Relaxed crystal structures

La8PtGe5 (I-4), relaxed in r2SCAN:
{"group": "I-4", "cell": {"a": 9.261, "c": 9.547}, "sites": [["La", "8g", 0.0655, 0.3058, 0.9417], ["La", "8g", 0.0674, 0.1842, 0.3161], ["Pt", "2a", 0, 0, 0], ["Ge", "2c", 0, 0.5, 0.25], ["Ge", "8g", 0.1211, 0.252, 0.6252]]}

La8GeP5 (I-4), relaxed in r2SCAN:
{"group": "I-4", "cell": {"a": 9.101, "c": 9.057}, "sites": [["La", "8g", 0.0603, 0.3247, 0.9379], ["La", "8g", 0.0674, 0.1857, 0.3094], ["Ge", "2a", 0, 0, 0], ["P", "2c", 0, 0.5, 0.25], ["P", "8g", 0.128, 0.2452, 0.6257]]}

La8Pb5Ge (I-4), relaxed in r2SCAN:
{"group": "I-4", "cell": {"a": 9.836, "c": 9.861}, "sites": [["La", "8g", 0.0661, 0.1924, 0.3043], ["La", "8g", 0.0687, 0.3209, 0.9468], ["Pb", "2a", 0, 0, 0], ["Pb", "8g", 0.1235, 0.2498, 0.6264], ["Ge", "2c", 0, 0.5, 0.25]]}

La8Ir5Ag (I-4), relaxed in r2SCAN:
{"group": "I-4", "cell": {"a": 9.156, "c": 8.926}, "sites": [["La", "8g", 0.0555, 0.2999, 0.9257], ["La", "8g", 0.0634, 0.1806, 0.3249], ["Ir", "2a", 0, 0, 0], ["Ir", "8g", 0.1359, 0.2448, 0.6234], ["Ag", "2c", 0, 0.5, 0.25]]}

La8RhGe5 (I-4), relaxed in r2SCAN:
{"group": "I-4", "cell": {"a": 9.267, "c": 9.494}, "sites": [["La", "8g", 0.0624, 0.3002, 0.9437], ["La", "8g", 0.0668, 0.1838, 0.3161], ["Rh", "2a", 0, 0, 0], ["Ge", "2c", 0, 0.5, 0.25], ["Ge", "8g", 0.1205, 0.251, 0.6257]]}

La8PbGe5 (I-4), relaxed in r2SCAN:
{"group": "I-4", "cell": {"a": 9.489, "c": 9.491}, "sites": [["La", "8g", 0.0646, 0.1875, 0.3132], ["La", "8g", 0.068, 0.3253, 0.9377], ["Pb", "2a", 0, 0, 0], ["Ge", "2c", 0, 0.5, 0.25], ["Ge", "8g", 0.1249, 0.2507, 0.6259]]}

La8Ge5I (I-4), relaxed in r2SCAN:
{"group": "I-4", "cell": {"a": 9.449, "c": 9.385}, "sites": [["La", "8g", 0.069, 0.3103, 0.9336], ["La", "8g", 0.0738, 0.165, 0.3124], ["Ge", "2a", 0, 0, 0], ["Ge", "8g", 0.1317, 0.2492, 0.623], ["I", "2c", 0, 0.5, 0.25]]}

La8Bi5Te (I-4), relaxed in r2SCAN:
{"group": "I-4", "cell": {"a": 9.86, "c": 9.882}, "sites": [["La", "8g", 0.0703, 0.3207, 0.9447], ["La", "8g", 0.0722, 0.1822, 0.3024], ["Bi", "2a", 0, 0, 0], ["Bi", "8g", 0.1237, 0.2481, 0.6246], ["Te", "2c", 0, 0.5, 0.25]]}

CaLa5Se8 (I-4), relaxed in r2SCAN:
{"group": "I-4", "cell": {"a": 9.074, "c": 9.108}, "sites": [["Ca", "2a", 0, 0, 0], ["La", "2c", 0, 0.5, 0.25], ["La", "8g", 0.1283, 0.2491, 0.6296], ["Se", "8g", 0.0699, 0.3201, 0.9521], ["Se", "8g", 0.0759, 0.1767, 0.3062]]}

CaLa5Te8 (I-4), relaxed in r2SCAN:
{"group": "I-4", "cell": {"a": 9.685, "c": 9.762}, "sites": [["Ca", "2a", 0, 0, 0], ["La", "2c", 0, 0.5, 0.25], ["La", "8g", 0.1251, 0.2501, 0.6291], ["Te", "8g", 0.0714, 0.3206, 0.9529], ["Te", "8g", 0.0761, 0.1768, 0.3059]]}
